Relaxed crystal structures

PbSn2Br6 (R-3), relaxed in r2SCAN+rVV10:
{"group": "R-3", "cell": {"a": 7.666, "c": 18.836}, "sites": [["Pb", "3a", 0, 0, 0], ["Sn", "6c", 0, 0, 0.3406], ["Br", "18f", 0.363, 0.0541, 0.084]]}

AcSn2Br7 (Cmc21), relaxed in r2SCAN+rVV10:
{"group": "Cmc2_1", "cell": {"a": 10.465, "b": 19.637, "c": 6.147}, "sites": [["Ac", "4a", 0, 0.1955, 0.59], ["Sn", "8b", 0.2922, 0.9085, 0.5056], ["Br", "4a", 0, 0.3392, 0.7847], ["Br", "4a", 0, 0.1427, 0.0806], ["Br", "8b", 0.1766, 0.0668, 0.5819], ["Br", "4a", 0, 0.4532, 0.2648], ["Br", "8b", 0.1942, 0.2821, 0.3035]]}

AcSn2Br7 (P21), relaxed in r2SCAN+rVV10:
{"group": "P2_1", "cell": {"a": 10.703, "b": 6.121, "c": 10.556, "beta": 113.3}, "sites": [["Ac", "2a", 0.1785, 0, 0.3864], ["Sn", "2a", 0.1653, 0.0854, 0.8493], ["Sn", "2a", 0.4453, 0.5291, 0.2078], ["Br", "2a", 0.0838, 0.2903, 0.5797], ["Br", "2a", 0.0794, 0.4924, 0.8987], ["Br", "2a", 0.1568, 0.5077, 0.2865], ["Br", "2a", 0.2964, 0.0115, 0.1612], ["Br", "2a", 0.3148, 0.7826, 0.6769], ["Br", "2a", 0.4134, 0.2973, 0.9062], ["Br", "2a", 0.4464, 0.2539, 0.5483]]}

LaSn2IBr6 (P21), relaxed in r2SCAN+rVV10:
{"group": "P2_1", "cell": {"a": 11.154, "b": 5.97, "c": 10.233, "beta": 107.59}, "sites": [["La", "2a", 0.1686, 0, 0.3773], ["Sn", "2a", 0.139, 0.0805, 0.8469], ["Sn", "2a", 0.4807, 0.5283, 0.2506], ["Br", "2a", 0.0774, 0.2861, 0.5847], ["Br", "2a", 0.0445, 0.4937, 0.8963], ["Br", "2a", 0.1477, 0.4915, 0.2789], ["Br", "2a", 0.3131, -0.0434, 0.1806], ["Br", "2a", 0.2837, 0.7888, 0.6516], ["I", "2a", 0.3878, 0.3205, 0.9021], ["Br", "2a", 0.4092, 0.2658, 0.5168]]}

AcSn2Br7 (C2/c), relaxed in r2SCAN+rVV10:
{"group": "C2/c", "cell": {"a": 15.907, "b": 8.495, "c": 11.024, "beta": 113.77}, "sites": [["Ac", "4e", 0, 0.0921, 0.25], ["Sn", "8f", 0.1215, 0.6208, 0.5409], ["Br", "4e", 0, 0.4667, 0.25], ["Br", "8f", 0.0454, 0.7958, 0.0405], ["Br", "8f", 0.1925, 0.2002, 0.2666], ["Br", "8f", 0.1595, 0.863, 0.4067]]}

AcSn2Br7 (Cc), relaxed in r2SCAN+rVV10:
{"group": "Cc", "cell": {"a": 11.552, "b": 17.905, "c": 6.187, "beta": 88.49}, "sites": [["Ac", "4a", 0.295, 0.8889, 0.58], ["Sn", "4a", -0.0037, 0.1739, 0.4986], ["Sn", "4a", 0.7032, 0.9027, 0.5117], ["Br", "4a", 0.0057, 0.3196, 0.7839], ["Br", "4a", 0.0233, 0.0969, 0.0948], ["Br", "4a", 0.2352, 0.0637, 0.5726], ["Br", "4a", 0.791, 0.0627, 0.5862], ["Br", "4a", 0.0072, 0.4514, 0.3191], ["Br", "4a", 0.1764, 0.2567, 0.2853], ["Br", "4a", 0.8393, 0.255, 0.2774]]}

AcSn2Br7 (Pmn21), relaxed in r2SCAN+rVV10:
{"group": "Pmn2_1", "cell": {"a": 4.343, "b": 15.689, "c": 9.64}, "sites": [["Ac", "2a", 0, 1.0021, 0.25], ["Sn", "2a", 0, 0.4049, 0.3604], ["Sn", "2a", 0, 0.7007, 0.4764], ["Br", "2a", 0, 0.1365, 0.7517], ["Br", "2a", 0, 0.9094, 0.9367], ["Br", "2a", 0, 0.9175, 0.5559], ["Br", "2a", 0, 0.252, 0.2087], ["Br", "2a", 0, 0.3775, 0.8342], ["Br", "2a", 0, 0.555, 0.6245], ["Br", "2a", 0, 0.6632, 0.0127]]}
